Relaxed crystal structures

Ba(ClO3)2·H2O (C2/c), relaxed in r2SCAN:
{"group": "C2/c", "cell": {"a": 12.572, "b": 7.858, "c": 8.922, "beta": 131.6}, "sites": [["Ba", "4e", 0, 0.1441, 0.25], ["H", "8f", 0.0419, 0.2715, 0.8651], ["Cl", "8f", 0.1953, 0.4755, 0.6928], ["O", "4e", 0, 0.8008, 0.25], ["O", "8f", 0.1153, 0.3605, 0.1191], ["O", "8f", 0.1523, 0.0174, 0.6364], ["O", "8f", 0.191, 0.4106, 0.5306]]}

BaTeS3 (Pnma), relaxed in r2SCAN:
{"group": "Pnma", "cell": {"a": 7.559, "b": 6.964, "c": 11.056}, "sites": [["Ba", "4c", 0.2433, 0.25, 0.0863], ["Te", "4c", 0.478, 0.25, 0.7557], ["S", "4c", 0.1266, 0.25, 0.5558], ["S", "8d", 0.1201, 0.5129, 0.8404]]}

Rb2Ba6Sb5HO (I4/mcm), relaxed in r2SCAN:
{"group": "I4/mcm", "cell": {"a": 8.877, "c": 28.367}, "sites": [["Rb", "8h", 0.1668, 0.6668, 0], ["Ba", "8f", 0, 0, 0.0929], ["Ba", "16l", 0.1574, 0.6574, 0.1941], ["Sb", "4a", 0, 0, 0.25], ["Sb", "16l", 0.1157, 0.6157, 0.3971], ["O", "4b", 0, 0.5, 0.25], ["H", "4c", 0, 0, 0]]}

BaS2 (C2/c), relaxed in r2SCAN:
{"group": "C2/c", "cell": {"a": 9.35, "b": 4.784, "c": 9.082, "beta": 118.31}, "sites": [["Ba", "4e", 0, 0.1431, 0.25], ["S", "8f", 0.1613, 0.353, 0.021]]}

Ba2OI2 (Ibam), relaxed in r2SCAN:
{"group": "Ibam", "cell": {"a": 7.58, "b": 14.096, "c": 6.834}, "sites": [["Ba", "8j", 0.1728, 0.0929, 0], ["O", "4a", 0, 0, 0.25], ["I", "8j", 0.1598, 0.3502, 0]]}

Ba3P2S8 (P-3m1), relaxed in r2SCAN:
{"group": "P-3m1", "cell": {"a": 6.682, "c": 8.721}, "sites": [["Ba", "1a", 0, 0, 0], ["Ba", "2d", "1/3", "2/3", 0.368], ["P", "2d", "1/3", "2/3", 0.783], ["S", "2d", "1/3", "2/3", 0.0137], ["S", "6i", 0.1701, 0.8299, 0.6929]]}
